Relaxed structures: P63/mmc Mg(0001) on Fm-3m Li2Se(111)

7 cells of Mg(0001) on 4 of Li2Se(111), with [41-50] along [10-1]; the film is strained by +1.3% and +1.3% in the plane and −0.5% along its normal. The learned potential PET-MAD placed the film on the substrate, for up to three pairs of terminations. DFT then relaxed up to 6 Å on each side of the interface, with the rest of the substrate held and the rest of the film rigid, and the same atoms of each slab alone.

The interface (Li48Mg35Se24), relaxed in r2SCAN+rVV10:
107
Lattice="8.4201 0 0 -4.2101 7.292 0 0 0 44.8" pbc="T T F"
Li 0.002 0.001 6.517
Li 4.212 0.001 6.517
Li -2.103 3.648 6.517
Li 2.107 3.648 6.517
Se 2.106 1.215 7.19
Se 6.316 1.215 7.19
Se 0.001 4.861 7.19
Se 4.211 4.861 7.19
Li 0.004 2.435 8.087
Li 4.214 2.435 8.087
Li -2.101 6.081 8.087
Li 2.109 6.081 8.087
Li 2.104 1.214 9.779
Li 6.314 1.214 9.779
Li -0.001 4.86 9.779
Li 4.209 4.86 9.779
Se -0.003 2.43 10.65
Se 4.207 2.43 10.65
Se -2.108 6.076 10.65
Se 2.102 6.076 10.65
Li 0 0 11.492
Li 4.21 0 11.492
Li -2.105 3.646 11.492
Li 2.105 3.646 11.492
Li 0 2.431 13.211
Li 4.21 2.431 13.211
Li -2.105 6.077 13.211
Li 2.105 6.077 13.211
Se 0 0 14.07
Se 4.21 0 14.07
Se -2.105 3.646 14.07
Se 2.105 3.646 14.07
Li 2.105 1.215 14.929
Li 6.315 1.215 14.929
Li 0 4.861 14.929
Li 4.21 4.861 14.929
Li 0 0 16.648
Li 4.21 0 16.648
Li -2.105 3.646 16.648
Li 2.105 3.646 16.648
Se 2.105 1.215 17.508
Se 6.315 1.215 17.508
Se 0 4.861 17.508
Se 4.21 4.861 17.508
Li 0 2.431 18.367
Li 4.21 2.431 18.367
Li -2.105 6.077 18.367
Li 2.105 6.077 18.367
Li 2.105 1.215 20.086
Li 6.315 1.215 20.086
Li 0 4.861 20.086
Li 4.21 4.861 20.086
Se -0.005 2.433 20.944
Se 4.217 2.435 20.947
Se -2.104 6.066 20.945
Se 2.105 6.077 20.927
Li -2.102 3.643 21.802
Li 2.104 3.649 21.792
Li 0 7.29 21.792
Li 4.21 7.29 21.792
Li 0.026 2.413 23.509
Li 4.193 2.419 23.511
Li -2.104 6.093 23.51
Li 2.112 6.073 23.479
Se 4.209 0.005 24.363
Se 2.1 3.644 24.363
Se -4.198 7.283 24.36
Se -2.096 3.636 24.484
Li 6.338 1.162 25.129
Li 0.033 4.904 25.129
Li 2.107 1.215 25.156
Li 4.162 4.862 25.151
Mg -1.988 3.568 27.367
Mg -1.337 6.659 27.9
Mg 0.402 1.448 27.953
Mg 3.449 2.531 27.973
Mg 5.859 0.431 28.114
Mg 1.054 4.572 28.061
Mg 4.058 5.635 28.136
Mg 2.226 1.111 30.608
Mg 5.233 2.197 30.618
Mg -0.207 3.19 30.595
Mg 2.81 4.221 30.648
Mg -2.553 5.268 30.622
Mg 0.415 6.344 30.649
Mg 7.657 0.074 30.654
Mg 5.847 0.429 33.199
Mg 0.434 1.47 33.199
Mg 3.441 2.512 33.199
Mg -1.972 3.554 33.199
Mg 1.035 4.596 33.199
Mg 4.042 5.637 33.199
Mg -1.371 6.679 33.199
Mg 7.653 0.08 35.781
Mg 2.24 1.122 35.781
Mg 5.247 2.164 35.781
Mg -0.166 3.205 35.781
Mg 2.841 4.247 35.781
Mg -2.572 5.289 35.781
Mg 0.436 6.331 35.781
Mg 5.847 0.428 38.38
Mg 0.434 1.47 38.38
Mg 3.442 2.512 38.38
Mg -1.971 3.554 38.38
Mg 1.036 4.595 38.38
Mg 4.043 5.637 38.38
Mg -1.37 6.679 38.38

The strained slab of P63/mmc Mg(0001) alone (Mg35), relaxed in r2SCAN+rVV10:
35
Lattice="8.4201 0 0 -4.2101 7.292 0 0 0 24" pbc="T T F"
Mg 5.872 0.405 6.8
Mg 0.46 1.447 6.8
Mg 3.467 2.489 6.798
Mg -1.946 3.531 6.8
Mg 1.061 4.572 6.799
Mg 4.068 5.614 6.799
Mg -1.345 6.656 6.799
Mg 7.659 0.061 9.438
Mg 2.246 1.103 9.438
Mg 5.253 2.144 9.438
Mg -0.16 3.186 9.437
Mg 2.847 4.228 9.437
Mg -2.566 5.27 9.438
Mg 0.441 6.311 9.438
Mg 5.867 0.41 12
Mg 0.454 1.451 12
Mg 3.461 2.493 12
Mg -1.952 3.535 12
Mg 1.055 4.577 12
Mg 4.062 5.618 12
Mg -1.351 6.66 12
Mg 7.673 0.061 14.582
Mg 2.26 1.103 14.582
Mg 5.267 2.145 14.582
Mg -0.146 3.186 14.582
Mg 2.861 4.228 14.582
Mg -2.552 5.27 14.582
Mg 0.456 6.311 14.582
Mg 5.867 0.409 17.182
Mg 0.454 1.451 17.182
Mg 3.462 2.493 17.182
Mg -1.951 3.534 17.182
Mg 1.056 4.576 17.182
Mg 4.063 5.618 17.182
Mg -1.35 6.66 17.182
